Relaxed structures from a DFT study of the reaction CHO2* → H* + CO2 at a full inhibitor layer of HCOOH (bound by HCOOH → CHO2* + ½ H2; 6.7 per nm²) on bare Cu(111)

They can include metastable forms and reference structures, such as a clean host or a free molecule. Learned potentials proposed many of the starting structures, and made any amorphous part.

A slab (C9Cu108H10O18), relaxed in r2SCAN+rVV10 with the first 54 atoms held:
145
Lattice="13.0813 0 0 -6.5407 11.3288 0 0 0 25" pbc="T T F"
Cu 2.907 0 6
Cu 7.267 0 6
Cu 11.628 0 6
Cu 0.727 1.259 6
Cu 5.087 1.259 6
Cu 9.448 1.259 6
Cu -1.454 2.518 6
Cu 2.907 2.518 6
Cu 7.267 2.518 6
Cu 0.727 3.776 6
Cu 5.087 3.776 6
Cu 9.448 3.776 6
Cu -1.454 5.035 6
Cu 2.907 5.035 6
Cu 7.267 5.035 6
Cu -3.634 6.294 6
Cu 0.727 6.294 6
Cu 5.087 6.294 6
Cu -1.454 7.553 6
Cu 2.907 7.553 6
Cu 7.267 7.553 6
Cu -3.634 8.811 6
Cu 0.727 8.811 6
Cu 5.087 8.811 6
Cu -5.814 10.07 6
Cu -1.453 10.07 6
Cu 2.907 10.07 6
Cu 1.454 0 8.056
Cu 5.814 0 8.056
Cu 10.174 0 8.056
Cu -0.727 1.259 8.056
Cu 3.634 1.259 8.056
Cu 7.994 1.259 8.056
Cu 1.454 2.518 8.056
Cu 5.814 2.518 8.056
Cu 10.174 2.518 8.056
Cu -0.727 3.776 8.056
Cu 3.634 3.776 8.056
Cu 7.994 3.776 8.056
Cu -2.907 5.035 8.056
Cu 1.454 5.035 8.056
Cu 5.814 5.035 8.056
Cu -0.727 6.294 8.056
Cu 3.634 6.294 8.056
Cu 7.994 6.294 8.056
Cu -2.907 7.553 8.056
Cu 1.454 7.553 8.056
Cu 5.814 7.553 8.056
Cu -5.087 8.811 8.056
Cu -0.727 8.811 8.056
Cu 3.634 8.811 8.056
Cu -2.907 10.07 8.056
Cu 1.454 10.07 8.056
Cu 5.814 10.07 8.056
Cu 6.555 1.236 10.108
Cu 10.9 1.237 10.079
Cu 2.15 1.254 10.07
Cu -0.024 2.49 10.14
Cu 4.344 2.519 10.091
Cu 8.71 2.513 10.122
Cu 6.531 3.738 10.078
Cu 2.15 3.754 10.108
Cu 10.895 3.772 10.11
Cu -0.006 5.019 10.144
Cu 4.334 5.025 10.111
Cu 8.687 5.023 10.08
Cu -2.178 6.286 10.131
Cu 2.171 6.271 10.135
Cu 6.506 6.292 10.101
Cu 8.71 7.517 10.092
Cu 4.348 7.559 10.093
Cu -2.17 8.79 10.1
Cu 6.532 8.797 10.12
Cu -4.356 10.059 10.074
Cu 4.349 10.067 10.126
Cu -6.52 11.294 10.115
Cu -2.174 11.295 10.076
Cu 2.165 11.3 10.096
Cu -0.011 7.534 10.168
Cu 2.171 8.8 10.158
Cu 0.001 10.036 10.152
Cu -3.645 8.784 12.042
Cu 2.923 0.008 12.084
Cu 11.695 0.002 12.102
Cu 9.443 1.248 12.067
Cu 5.09 1.256 12.06
Cu 2.928 2.444 12.141
Cu 11.536 2.517 12.133
Cu 5.078 3.726 12.118
Cu 9.38 3.786 12.113
Cu 7.171 5.016 12.058
Cu 5.015 6.309 12.117
Cu 9.391 6.253 12.119
Cu 2.92 7.542 12.136
Cu 7.245 7.484 12.145
Cu 5.107 8.852 12.136
Cu -1.491 10.084 12.147
Cu 0.693 11.317 12.149
Cu 0.761 1.209 12.214
Cu 7.269 2.474 12.194
Cu 0.675 3.705 12.162
Cu 2.88 4.929 12.154
Cu -1.447 5.031 12.156
Cu 0.734 6.266 12.176
Cu -1.517 7.558 12.21
Cu 0.74 8.787 12.229
Cu -5.742 10 12.153
Cu 2.925 10.114 12.184
H 2.287 1.187 13.097
O 6.032 4.61 13.814
O 12.538 0.483 13.923
O 9.264 5.01 13.852
O 3.835 6.983 13.914
O 2.968 4.144 14.019
O -5.016 9.628 14.012
O 7.319 0.058 14.099
O 11.13 2.22 14.093
O 0.836 3.433 14.121
O -1.594 5.028 14.133
O 0.9 6.324 14.127
O 7.494 7.455 14.121
O -2.01 7.854 14.146
O 5.049 8.854 14.135
O -1.814 10.096 14.093
O 2.952 10.811 14.07
O 7.289 2.794 14.197
O 0.939 8.568 14.202
C 11.831 1.307 14.579
C 1.93 3.761 14.629
C 6.685 3.812 14.569
C -2.752 5.011 14.564
C 4.444 7.87 14.592
C 7.824 8.552 14.626
C 1.875 11.148 14.642
C 0.956 7.423 14.719
C -1.979 9 14.672
H 6.698 4.067 15.638
H 11.844 1.197 15.672
H 2.011 3.69 15.724
H 10.177 4.994 15.652
H 4.428 7.737 15.685
H 7.931 8.584 15.722
H 1.918 11.251 15.737
H 1.031 7.383 15.818
H -2.12 9.039 15.764
